Relaxed structures: F-43m CdTe(111)B on Imm2 SrSi6N8(010)

4 cells of CdTe(111)B on 2 of SrSi6N8(010), with [1-10] along [101]; the film is strained by +4.2% and −1.6% in the plane and −0.9% along its normal. The learned potential PET-MAD placed the film on the substrate, for up to three pairs of terminations. DFT then relaxed up to 6 Å on each side of the interface, with the rest of the substrate held and the rest of the film rigid, and the same atoms of each slab alone.

The interface (24 Cd, 64 N, 48 Si, 8 Sr and 24 Te atoms), relaxed in r2SCAN+rVV10:
168
Lattice="4.8067 7.8632 0 -4.8067 7.8632 0 0 0 51.84" pbc="T T F"
N -1.866 6.347 6.735
N 2.941 6.347 6.735
N -1.865 9.38 6.737
N 2.942 9.38 6.737
N -4.241 7.866 6.821
N 0.566 7.866 6.821
Si -0.315 1.415 7.239
Si -0.315 6.452 7.235
Si -2.538 7.864 7.205
Si 2.269 7.864 7.205
Si -0.315 9.278 7.239
Si -0.315 14.315 7.235
Sr -2.384 3.936 8.373
Sr -2.384 11.799 8.373
N 0.28 2.337 8.469
N 0.281 5.532 8.467
N 0.28 10.2 8.469
N 0.281 13.395 8.467
Si -2.498 7.863 9.614
Si 2.309 7.863 9.614
Si -0.058 1.608 9.98
Si -0.058 6.256 9.979
Si -0.058 9.471 9.98
Si -0.058 14.119 9.979
N -4.168 7.864 10.151
N 0.639 7.864 10.151
N -1.759 6.43 10.292
N 3.048 6.43 10.292
N -1.76 9.294 10.293
N 3.047 9.294 10.293
N 0.65 2.502 11.273
N 0.65 5.361 11.273
N 0.65 10.366 11.273
N 0.65 13.225 11.273
N -1.75 3.931 11.395
N -1.75 11.794 11.395
Si -2.451 5.527 11.614
Si 2.356 5.527 11.614
Si -2.451 10.198 11.614
Si 2.355 10.198 11.614
Si -0.091 3.932 11.92
Si -0.092 11.795 11.92
Sr 0 0 13.097
N -2.136 6.226 13.097
N 2.671 6.226 13.097
Sr 0 7.863 13.097
N -2.136 9.501 13.097
N 2.671 9.501 13.097
Si -0.091 3.932 14.275
Si -0.092 11.795 14.275
Si -2.457 5.532 14.584
Si 2.349 5.532 14.584
Si -2.457 10.195 14.584
Si 2.349 10.195 14.584
N -1.753 3.932 14.799
N -1.753 11.795 14.799
N 0.646 2.5 14.926
N 0.646 5.363 14.926
N 0.646 10.363 14.926
N 0.646 13.226 14.926
N -1.757 6.432 15.902
N 3.05 6.432 15.902
N -1.757 9.294 15.902
N 3.05 9.294 15.902
N -4.156 7.863 16.03
N 0.65 7.863 16.03
Si -0.054 1.6 16.244
Si -0.054 6.263 16.244
Si -0.054 9.463 16.244
Si -0.054 14.126 16.244
Si -2.495 7.863 16.554
Si 2.312 7.863 16.554
N 0.268 2.294 17.731
Sr -2.403 3.932 17.731
Sr 2.403 3.932 17.731
N 0.268 5.569 17.731
N 0.268 10.157 17.731
N 0.268 13.432 17.731
Si -2.495 7.863 18.909
Si 2.312 7.863 18.909
Si -0.049 1.603 19.227
Si -0.054 6.262 19.21
Si -0.049 9.46 19.22
Si -0.053 14.123 19.223
N -4.155 7.862 19.433
N 0.65 7.859 19.43
N -1.761 6.42 19.532
N 3.05 6.429 19.562
N -1.754 9.288 19.566
N 3.056 9.285 19.587
N 0.637 5.323 20.48
N 0.653 10.347 20.544
N 0.656 13.224 20.541
N 0.64 2.486 20.569
N -1.764 3.925 20.703
N -1.764 11.787 20.653
Si -2.445 5.542 20.852
Si 2.317 5.519 20.859
Si -2.454 10.178 20.891
Si 2.352 10.181 20.909
Si -0.092 3.942 21.209
Si -0.101 11.784 21.202
N -2.038 6.262 22.343
N 2.49 6.261 22.35
Sr -0.037 0.065 22.365
Sr 0.076 8.007 22.416
N -2.12 9.445 22.374
N 2.69 9.482 22.414
Si -2.652 5.323 23.548
Si -0.122 11.721 23.541
Si -0.094 3.868 23.587
Si -2.617 10.266 23.748
Si 2.2 10.25 23.826
Si 2.309 5.539 23.852
N -1.786 3.941 24.032
N -1.806 11.773 23.974
N 0.581 13.268 23.988
N 0.563 2.399 24.088
N 0.572 10.283 24.111
N 0.606 5.334 24.335
Cd -0.886 14.242 25.529
Te -1.823 9.001 26.084
Te 2.991 9.211 26.212
Te 0.593 5.24 26.435
Cd -1.856 3.988 27.194
Cd 0.63 8.051 27.231
Cd -1.87 11.551 27.294
Cd -4.119 8.178 27.434
Te 0.514 13.11 27.627
Te 0.467 8.034 30.067
Te -1.881 4.077 30.156
Te -4.343 8.085 30.225
Te -1.994 11.92 30.171
Cd 0.464 2.86 31.056
Cd -1.939 6.791 31.056
Cd 2.867 6.791 31.056
Cd 0.464 10.723 31.056
Te 0.464 2.801 33.886
Te -1.939 6.733 33.886
Te 2.867 6.733 33.886
Te 0.464 10.665 33.886
Cd 0.464 5.481 34.789
Cd -1.939 9.412 34.789
Cd 2.867 9.412 34.789
Cd 0.464 13.344 34.789
Te 0.464 5.423 37.619
Te -1.939 9.354 37.619
Te 2.867 9.354 37.619
Te 0.464 13.286 37.619
Cd -1.939 4.17 38.522
Cd -4.343 8.102 38.522
Cd 0.464 8.102 38.522
Cd -1.939 12.034 38.522
Te -1.939 4.112 41.352
Te -4.343 8.044 41.352
Te 0.464 8.044 41.352
Te -1.939 11.975 41.352
Cd 0.466 2.866 42.223
Cd -1.954 6.789 42.286
Cd 2.885 6.789 42.283
Cd 0.466 10.737 42.268
Te 0.47 2.965 45.071
Cd 0.464 5.854 45.112
Te -2.13 6.771 45.118
Te 3.054 6.774 45.114
Cd -1.736 9.494 45.113
Cd 2.675 9.502 45.111
Te 0.467 11.166 45.077

The strained slab of F-43m CdTe(111)B alone (24 Cd and 24 Te atoms), relaxed in r2SCAN+rVV10:
48
Lattice="4.8067 7.8632 0 -4.8067 7.8632 0 0 0 33.6" pbc="T T F"
Cd 2.841 6.627 6.949
Te -1.975 9.204 7.714
Te 0.542 5.339 7.908
Te 0.319 13.198 7.924
Te 2.832 9.2 8.001
Cd -1.968 4.119 8.702
Cd -4.209 8.049 8.943
Cd 0.26 8.048 8.94
Cd -1.979 11.674 8.969
Te -1.971 4.13 11.562
Te -4.372 8.05 11.75
Te 0.43 8.05 11.747
Te -1.972 11.977 11.754
Cd 0.432 2.88 12.588
Cd -1.971 6.811 12.588
Cd 2.836 6.811 12.588
Cd 0.432 10.743 12.588
Te 0.432 2.821 15.418
Te -1.971 6.753 15.418
Te 2.836 6.753 15.418
Te 0.432 10.684 15.418
Cd 0.432 5.501 16.321
Cd -1.971 9.432 16.321
Cd 2.836 9.432 16.321
Cd 0.432 13.364 16.321
Te 0.432 5.442 19.151
Te -1.971 9.374 19.151
Te 2.836 9.374 19.151
Te 0.432 13.305 19.151
Cd -1.971 4.19 20.054
Cd -4.374 8.122 20.054
Cd 0.432 8.122 20.054
Cd -1.971 12.053 20.054
Te -1.971 4.132 22.884
Te -4.374 8.063 22.884
Te 0.432 8.063 22.884
Te -1.971 11.995 22.884
Cd 0.434 2.885 23.755
Cd -1.986 6.809 23.818
Cd 2.854 6.809 23.815
Cd 0.434 10.757 23.8
Te 0.438 2.985 26.603
Cd 0.432 5.874 26.644
Te -2.161 6.79 26.65
Te 3.022 6.794 26.646
Cd -1.767 9.514 26.645
Cd 2.644 9.522 26.643
Te 0.435 11.186 26.609

The interface (24 Cd, 64 N, 48 Si, 8 Sr and 24 Te atoms), relaxed in r2SCAN+rVV10:
168
Lattice="4.8067 7.8632 0 -4.8067 7.8632 0 0 0 53.76" pbc="T T F"
N -1.866 6.347 6.878
N 2.941 6.347 6.878
N -1.865 9.38 6.88
N 2.942 9.38 6.88
N -4.241 7.866 6.963
N 0.566 7.866 6.963
Si -2.538 7.864 7.348
Si 2.269 7.864 7.348
Si -0.315 1.415 7.381
Si -0.315 6.452 7.377
Si -0.315 9.278 7.381
Si -0.315 14.315 7.377
Sr -2.384 3.936 8.516
Sr -2.384 11.799 8.516
N 0.28 2.337 8.612
N 0.281 5.532 8.609
N 0.28 10.2 8.612
N 0.281 13.395 8.609
Si -2.498 7.863 9.757
Si 2.309 7.863 9.757
Si -0.058 1.608 10.122
Si -0.058 6.256 10.121
Si -0.058 9.471 10.122
Si -0.058 14.119 10.121
N -4.168 7.864 10.293
N 0.639 7.864 10.293
N -1.759 6.43 10.435
N 3.048 6.43 10.435
N -1.76 9.294 10.435
N 3.047 9.294 10.435
N 0.65 2.502 11.416
N 0.65 5.361 11.415
N 0.65 10.366 11.416
N 0.65 13.225 11.415
N -1.75 3.931 11.538
N -1.75 11.794 11.538
Si -2.451 5.527 11.756
Si 2.356 5.527 11.756
Si -2.451 10.198 11.756
Si 2.355 10.198 11.756
Si -0.091 3.932 12.062
Si -0.092 11.795 12.062
Sr 0 0 13.24
N -2.136 6.226 13.24
N 2.671 6.226 13.24
Sr 0 7.863 13.24
N -2.136 9.501 13.24
N 2.671 9.501 13.24
Si -0.091 3.932 14.417
Si -0.092 11.795 14.417
Si -2.457 5.532 14.727
Si 2.349 5.532 14.727
Si -2.457 10.195 14.727
Si 2.349 10.195 14.727
N -1.753 3.932 14.941
N -1.753 11.795 14.941
N 0.646 2.5 15.069
N 0.646 5.363 15.069
N 0.646 10.363 15.069
N 0.646 13.226 15.069
N -1.757 6.432 16.045
N 3.05 6.432 16.045
N -1.757 9.294 16.045
N 3.05 9.294 16.045
N -4.156 7.863 16.172
N 0.65 7.863 16.172
Si -0.054 1.6 16.387
Si -0.054 6.263 16.387
Si -0.054 9.463 16.387
Si -0.054 14.126 16.387
Si -2.495 7.863 16.696
Si 2.312 7.863 16.696
N 0.268 2.294 17.874
Sr -2.403 3.932 17.874
Sr 2.403 3.932 17.874
N 0.268 5.569 17.874
N 0.268 10.157 17.874
N 0.268 13.432 17.874
Si -2.495 7.863 19.051
Si 2.312 7.863 19.051
Si -0.051 1.602 19.367
Si -0.055 6.261 19.366
Si -0.044 9.458 19.36
Si -0.05 14.131 19.358
N -4.155 7.867 19.571
N 0.651 7.86 19.569
N -1.755 6.443 19.726
N 3.046 6.417 19.662
N -1.754 9.301 19.687
N 3.056 9.284 19.724
N 0.651 2.503 20.691
N 0.644 5.349 20.673
N 0.652 10.367 20.669
N 0.65 13.234 20.674
N -1.755 3.933 20.806
N -1.746 11.805 20.816
Si -2.459 5.532 21.037
Si 2.344 5.546 20.99
Si -2.447 10.204 20.987
Si 2.348 10.201 21.023
Si -0.073 11.8 21.332
Si -0.1 3.934 21.366
N 2.637 6.341 22.437
N -2.151 6.198 22.547
N -2.115 9.495 22.496
N 2.667 9.535 22.534
Sr 4.783 7.887 22.604
Sr -0.042 7.82 22.651
Si -2.628 10.457 23.73
Si -0.077 11.818 23.691
Si -0.117 3.971 23.764
Si 2.225 5.634 23.889
Si 2.205 10.28 23.942
Si -2.557 5.523 24.031
N -1.795 11.912 23.993
N 0.618 2.47 24.299
N -1.784 3.926 24.276
N 0.595 5.441 24.319
N 0.567 10.334 24.359
N 0.587 13.251 24.368
Te 2.823 7.745 25.592
Te -1.932 7.339 25.841
Cd 0.621 1.659 26.389
Cd -0.187 9.717 26.377
Cd 0.064 13.445 26.514
Cd 0.609 5.854 26.611
Te -2.172 11.618 27.106
Te -0.488 1.76 29.017
Te 1.149 13.424 29.135
Te -0.452 9.411 29.281
Te 1.063 5.862 29.468
Cd -1.234 4.342 30.048
Cd -2.943 8.191 30.035
Cd -1.336 12.103 29.982
Cd 2.021 8.409 30.111
Te -0.888 4.297 32.863
Te -3.291 8.228 32.863
Te 1.515 8.228 32.863
Te -0.888 12.16 32.863
Cd 1.515 3.045 33.765
Cd -0.888 6.976 33.765
Cd 3.919 6.976 33.765
Cd 1.515 10.908 33.765
Te 1.516 2.986 36.595
Te -0.888 6.918 36.595
Te 3.919 6.918 36.595
Te 1.516 10.849 36.595
Cd -0.888 1.734 37.498
Cd -3.291 5.666 37.498
Cd 1.515 5.666 37.498
Cd -0.888 9.597 37.498
Te -0.888 1.676 40.328
Te -3.291 5.607 40.328
Te 1.516 5.607 40.328
Te -0.888 9.539 40.328
Cd -0.888 4.355 41.23
Cd -3.291 8.287 41.23
Cd 1.515 8.287 41.23
Cd -0.888 12.218 41.23
Te -0.912 4.402 44.002
Te -3.29 8.389 44
Te -0.855 12.27 44.006
Cd 1.52 3.239 44.159
Te 1.514 8.328 44.587
Cd -1.124 6.963 45.221
Cd 4.152 6.97 45.223
Cd 1.517 11.187 45.292
Te -3.289 5.746 46.919

The strained slab of F-43m CdTe(111)B alone (24 Cd and 24 Te atoms), relaxed in r2SCAN+rVV10:
48
Lattice="4.8067 7.8632 0 -4.8067 7.8632 0 0 0 35.84" pbc="T T F"
Te 1.488 2.866 7.032
Te 3.85 6.65 7.085
Te -0.874 6.651 7.085
Cd 1.488 5.449 8.223
Cd -0.33 1.2 8.269
Cd -3.318 6.026 8.252
Cd -1.5 9.063 8.269
Te -0.927 1.56 11.003
Te -3.32 5.461 11.023
Te 1.487 5.483 11.047
Te -0.905 9.424 11.004
Cd -0.895 4.244 11.915
Cd 1.487 8.147 11.915
Cd -3.32 8.164 11.928
Cd -0.939 12.109 11.915
Te -0.911 4.296 14.747
Te -3.315 8.228 14.747
Te 1.492 8.228 14.747
Te -0.911 12.159 14.747
Cd 1.492 3.044 15.649
Cd -0.911 6.976 15.649
Cd 3.895 6.976 15.649
Cd 1.492 10.907 15.649
Te 1.492 2.986 18.479
Te -0.911 6.917 18.479
Te 3.895 6.917 18.479
Te 1.492 10.849 18.479
Cd -0.911 1.734 19.382
Cd -3.315 5.665 19.382
Cd 1.492 5.665 19.382
Cd -0.912 9.597 19.382
Te -0.911 1.675 22.212
Te -3.315 5.607 22.212
Te 1.492 5.607 22.212
Te -0.911 9.538 22.212
Cd -0.911 4.354 23.114
Cd -3.315 8.286 23.114
Cd 1.492 8.286 23.114
Cd -0.912 12.218 23.114
Te -0.936 4.401 25.886
Te -3.313 8.388 25.884
Te -0.879 12.27 25.89
Cd 1.497 3.239 26.043
Te 1.491 8.328 26.471
Cd -1.147 6.962 27.105
Cd 4.128 6.969 27.107
Cd 1.493 11.186 27.177
Te -3.312 5.745 28.803
